Relaxed surfaces of Al2PtPd7In2 (Pmm2)

Miller indices refer to the conventional cell with roughly a = 4.1 Å, b = 4.1 Å, c = 10.9 Å. A slab's termination, or an adsorbate's site, needn't be the most stable one. Unless it was free, the lattice is the bulk crystal's, which may come from another functional.

A (001) slab (2 Al, 2 In, 7 Pd and 1 Pt atoms), relaxed in r2SCAN+rVV10 with the first 4 atoms held:
12
Lattice="4.0658 0 0 0 4.0667 0 0 0 23.3704" pbc="T T F"
Pt 0 2.033 10.318
Pd 2.033 0 10.365
In 0 0 12.399
Pd 2.033 2.033 12.371
Pd 2.033 0 7.198
Pd 0 2.033 7.181
Al 0 0 8.69
Al 2.033 2.033 8.719
Pd 2.033 0 14.294
Pd 0 2.033 14.297
Pd 0 0 16.185
In 2.033 2.033 16.179

A (001) slab (2 Al, 2 In, 7 Pd and 1 Pt atoms), relaxed in r2SCAN+rVV10 with the first 4 atoms held:
12
Lattice="4.0658 0 0 0 4.0667 0 0 0 23.3666" pbc="T T F"
Pd 0 0 10.999
In 2.033 2.033 10.981
Pd 2.033 0 13.02
Pd 0 2.033 13.002
In 0 0 7.195
Pd 2.033 2.033 7.193
Pd 2.033 0 9.084
Pd 0 2.033 9.081
Al 0 0 14.644
Al 2.033 2.033 14.674
Pt 0 2.033 16.125
Pd 2.033 0 16.198

A (113) slab (10 Al, 10 In, 35 Pd and 5 Pt atoms), relaxed in r2SCAN+rVV10 with the first 12 atoms held:
60
Lattice="5.7506 0 0 2.8733 14.0048 0 0 0 23.7382" pbc="T T F"
Pt 4.313 10.799 11.7
Pd 7.188 10.836 11.729
In 2.875 13.324 11.85
Pd 5.75 13.303 11.833
Pd 1.439 1.694 11.881
Pd 4.314 1.695 11.882
Pd 2.876 4.085 11.926
In 5.751 4.071 11.915
Al 2.875 8.719 11.899
Al 5.751 8.66 11.853
Pd 1.438 6.548 12.027
Pd 4.313 6.563 12.038
Pt 1.472 0.388 7.324
Pd 4.302 0.411 7.293
Pd 2.871 2.848 7.338
In 5.758 2.838 7.263
Al 5.741 12.323 7.267
Al 2.892 12.355 7.306
Pd 1.443 5.251 7.39
Pd 4.312 5.25 7.386
In 5.754 7.635 7.36
Pd 2.875 7.682 7.47
Pd 4.311 10.194 7.523
Pd 7.192 10.191 7.511
Pd 4.299 12.606 9.506
Pt 7.194 12.582 9.454
In 2.882 1.123 9.601
Pd 5.741 1.075 9.59
Pd 1.429 3.48 9.614
Pd 4.317 3.479 9.608
In 2.877 5.86 9.647
Al 2.873 10.463 9.572
Al 5.753 10.519 9.604
Pd 5.749 5.894 9.67
Pd 4.315 8.352 9.782
Pd 7.188 8.366 9.791
Pt 7.192 9.004 13.945
Pd 4.312 9.039 13.965
Pd 2.877 11.494 14.086
In 5.752 11.533 14.118
Pd 4.311 13.913 14.147
Pd 7.194 13.912 14.147
In 2.876 2.273 14.172
Pd 5.76 2.306 14.186
Al 2.877 6.868 14.15
Al 5.751 6.924 14.176
Pd 1.432 4.793 14.291
Pd 4.323 4.762 14.256
Pt 4.322 7.176 16.22
Pd 7.183 7.19 16.244
Pd 5.757 9.693 16.289
Pd 2.876 0.527 16.407
In 2.885 9.737 16.417
Pd 4.318 12.126 16.373
Pd 7.192 12.131 16.373
In 5.759 0.538 16.481
Pd 1.457 3.015 16.466
Pd 4.294 2.99 16.458
Al 2.895 5.096 16.501
Al 5.731 5.06 16.452

A (010) slab (6 Al, 6 In, 21 Pd and 3 Pt atoms), relaxed in r2SCAN+rVV10 with the first 12 atoms held:
36
Lattice="4.0658 0 0 0 11.0331 0 0 0 24.5068" pbc="T T F"
Al 0 0.041 11.237
Pd 2.033 1.579 11.237
Pd 0 3.599 11.237
Pd 2.033 5.511 11.237
In 0 7.401 11.237
Pd 2.033 9.435 11.237
Pd 0 1.597 13.27
In 2.033 3.618 13.27
Pd 0 5.509 13.27
Pd 2.033 7.429 13.27
Pt 0 9.482 13.27
Al 2.033 10.999 13.27
Al 0 0.037 7.066
Pd 2.033 1.478 7.207
Pd 2.033 5.562 7.219
In 0 7.406 7.211
Pd 2.033 9.501 7.195
Pd 0 3.545 7.277
Pd 0 1.572 9.227
In 2.033 3.596 9.158
Pd 0 5.515 9.215
Pd 2.033 7.467 9.192
Pt 0 9.5 9.221
Al 2.033 11.01 9.181
Al 0 0.024 15.316
Pd 2.033 1.545 15.298
Pd 0 3.56 15.325
Pd 2.033 5.513 15.303
In 0 7.421 15.349
Pd 2.033 9.464 15.257
Pd 2.033 7.518 17.244
Pd 0 1.505 17.311
In 2.033 3.604 17.294
Pd 0 5.466 17.294
Pt 0 9.563 17.263
Al 2.033 10.927 17.512

A (100) slab (6 Al, 6 In, 21 Pd and 3 Pt atoms), relaxed in r2SCAN+rVV10 with the first 12 atoms held:
36
Lattice="4.0667 0 0 0 11.0331 0 0 0 24.5045" pbc="T T F"
Al 2.033 0.034 11.236
Pd 0 1.598 11.236
Pd 2.033 3.604 11.236
Pd 0 5.522 11.236
In 2.033 7.415 11.236
Pd 0 9.454 11.236
Pt 2.033 1.551 13.269
In 0 3.632 13.269
Pd 2.033 5.524 13.269
Pd 0 7.434 13.269
Pd 2.033 9.436 13.269
Al 0 10.993 13.269
Al 2.033 0.046 7.047
Pd 0 1.479 7.196
Pd 0 5.56 7.221
In 2.033 7.413 7.214
Pd 0 9.517 7.201
Pd 2.033 3.543 7.304
Pt 2.033 1.524 9.212
In 0 3.607 9.168
Pd 2.033 5.535 9.219
Pd 0 7.471 9.189
Pd 2.033 9.45 9.225
Al 0 11.005 9.181
Pd 0 1.585 15.247
Al 2.033 0.029 15.309
Pd 2.033 3.565 15.316
Pd 0 5.506 15.301
Pd 0 9.503 15.304
In 2.033 7.443 15.356
Pd 0 7.492 17.22
Pt 2.033 1.501 17.269
In 0 3.589 17.335
Pd 2.033 5.459 17.283
Pd 2.033 9.573 17.299
Al 0 0.03 17.513

A (001) slab (2 Al, 2 In, 7 Pd and 1 Pt atoms), relaxed in RPBE with the first 4 atoms held:
12
Lattice="4.1627 0 0 0 4.1628 0 0 0 23.5439" pbc="T T F"
Pt 0 2.081 10.327
Pd 2.081 0 10.386
Pd 2.081 2.081 12.429
In 0 0 12.476
Pd 2.081 0 7.192
Pd 0 2.081 7.174
Al 0 0 8.697
Al 2.081 2.081 8.728
Pd 2.081 0 14.408
Pd 0 2.081 14.412
Pd 0 0 16.345
In 2.081 2.081 16.329

A (001) slab with O added as an adsorbate (4 Al, 4 In, 1 O, 14 Pd and 2 Pt atoms), relaxed in RPBE with the first 16 atoms held:
25
Lattice="4.1627 4.1628 0 -4.1627 4.1628 0 0 0 23.5439" pbc="T T F"
Pd 0 2.081 5.924
Pd -2.081 4.163 5.942
Pd 2.081 4.163 5.942
Pd 0 6.244 5.924
Al 0 0 7.447
Al 0 4.163 7.447
Al -2.081 2.081 7.478
Al 2.081 2.081 7.478
Pt 0 2.081 9.077
Pd -2.081 4.163 9.136
Pd 2.081 4.163 9.136
Pt 0 6.244 9.077
In 0 0 11.226
Pd -2.081 2.081 11.179
Pd 2.081 2.081 11.179
In 0 4.163 11.226
Pd 2.059 4.163 13.045
Pd -2.032 4.163 13.096
Pd -0.009 2.039 13.241
Pd -0.009 6.287 13.241
Pd 0.321 4.163 15.095
In -2.124 2.338 15.22
In -2.124 5.987 15.22
Pd 3.512 4.163 15.321
O -2.852 4.163 16.179

A (001) slab with O added as an adsorbate (4 Al, 4 In, 1 O, 14 Pd and 2 Pt atoms), relaxed in RPBE with the first 16 atoms held:
25
Lattice="4.1627 4.1628 0 -4.1627 4.1628 0 0 0 23.5439" pbc="T T F"
Pd 0 2.081 5.924
Pd -2.081 4.163 5.942
Pd 2.081 4.163 5.942
Pd 0 6.244 5.924
Al 0 0 7.447
Al 0 4.163 7.447
Al -2.081 2.081 7.478
Al 2.081 2.081 7.478
Pt 0 2.081 9.077
Pd -2.081 4.163 9.136
Pd 2.081 4.163 9.136
Pt 0 6.244 9.077
In 0 0 11.226
Pd -2.081 2.081 11.179
Pd 2.081 2.081 11.179
In 0 4.163 11.226
Pd -2.081 4.163 13.101
Pd 2.081 4.163 13.132
Pd 0 2.081 13.176
Pd 0 6.244 13.176
Pd 0.211 4.163 15.111
Pd 3.952 4.163 15.111
In -2.081 2.154 15.161
In -2.081 6.172 15.16
O -2.081 4.163 16.046

A (001) slab (4 Al, 4 In, 14 Pd and 2 Pt atoms), relaxed in RPBE with the first 16 atoms held:
24
Lattice="4.1627 4.1628 0 -4.1627 4.1628 0 0 0 23.5439" pbc="T T F"
Pd 0 2.081 5.924
Pd -2.081 4.163 5.942
Pd 2.081 4.163 5.942
Pd 0 6.244 5.924
Al 0 0 7.447
Al 0 4.163 7.447
Al -2.081 2.081 7.478
Al 2.081 2.081 7.478
Pt 0 2.081 9.077
Pd -2.081 4.163 9.136
Pd 2.081 4.163 9.136
Pt 0 6.244 9.077
In 0 0 11.226
Pd -2.081 2.081 11.179
Pd 2.081 2.081 11.179
In 0 4.163 11.226
Pd 0.013 2.081 13.161
Pd -2.067 4.163 13.154
Pd 2.094 4.163 13.16
Pd 0.013 6.245 13.161
In -2.064 2.081 15.078
Pd -4.134 4.163 15.085
Pd 0.018 4.163 15.091
In -2.064 6.244 15.078

A (001) slab with CO added as an adsorbate (4 Al, 1 C, 4 In, 1 O, 14 Pd and 2 Pt atoms), relaxed in RPBE with the first 16 atoms held:
26
Lattice="4.1627 4.1628 0 -4.1627 4.1628 0 0 0 23.5439" pbc="T T F"
Pd 0 2.081 5.924
Pd -2.081 4.163 5.942
Pd 2.081 4.163 5.942
Pd 0 6.244 5.924
Al 0 0 7.447
Al 0 4.163 7.447
Al -2.081 2.081 7.478
Al 2.081 2.081 7.478
Pt 0 2.081 9.077
Pd -2.081 4.163 9.136
Pd 2.081 4.163 9.136
Pt 0 6.244 9.077
In 0 0 11.226
Pd -2.081 2.081 11.179
Pd 2.081 2.081 11.179
In 0 4.163 11.226
Pd 0 2.058 13.177
Pd -2.102 4.163 13.173
Pd 2.102 4.163 13.173
Pd 0 6.268 13.177
Pd 0 4.162 15.047
In -2.081 2.081 15.052
In 2.081 2.081 15.052
Pd 0 0 15.372
C 0 0.001 17.301
O 0 0.001 18.457

A (001) slab with CO added as an adsorbate (4 Al, 1 C, 4 In, 1 O, 14 Pd and 2 Pt atoms), relaxed in RPBE with the first 12 atoms held:
26
Lattice="4.1627 4.1628 0 -4.1627 4.1628 0 0 0 23.5439" pbc="T T F"
Pd 0 0 5.949
Pd 0 4.163 5.949
In -2.081 2.081 5.965
In 2.081 2.081 5.965
Pd 0 2.081 7.882
Pd -2.081 4.163 7.886
Pd 2.081 4.163 7.886
Pd 0 6.244 7.882
In 0 0 9.817
In 0 4.163 9.817
Pd -2.081 2.081 9.865
Pd 2.081 2.081 9.865
Pd -2.081 4.163 11.894
Pd 2.081 4.163 11.894
Pt 0 6.245 11.89
Pt 0 2.082 12.112
Al -2.022 6.245 13.53
Al 2.022 6.245 13.53
Al 0 4.222 13.559
Al 0 8.268 13.559
Pd 0 2.082 15.13
Pd -2.081 4.164 15.058
Pd 2.081 4.164 15.058
Pd 0 6.245 15.142
C 0 2.088 17.074
O 0 2.089 18.227

A (001) slab with CO added as an adsorbate (4 Al, 1 C, 4 In, 1 O, 14 Pd and 2 Pt atoms), relaxed in RPBE with the first 12 atoms held:
26
Lattice="4.1627 4.1628 0 -4.1627 4.1628 0 0 0 23.5439" pbc="T T F"
Pd 0 0 5.949
Pd 0 4.163 5.949
In -2.081 2.081 5.965
In 2.081 2.081 5.965
Pd 0 2.081 7.882
Pd -2.081 4.163 7.886
Pd 2.081 4.163 7.886
Pd 0 6.244 7.882
In 0 0 9.817
In 0 4.163 9.817
Pd -2.081 2.081 9.865
Pd 2.081 2.081 9.865
Pt 0.007 2.095 11.92
Pd 2.063 4.153 11.874
Pd -2.084 4.169 11.954
Pt -0.011 6.242 12.03
Al -0.036 0.043 13.511
Al -2.051 2.059 13.488
Al 2.063 2.086 13.57
Al -0.013 4.16 13.609
Pd -0.005 2.088 15.103
Pd -2.158 4.111 15.144
Pd 2.072 4.166 15.072
Pd 0.056 6.326 15.154
C 0.952 7.318 16.753
O 0.967 7.343 17.918
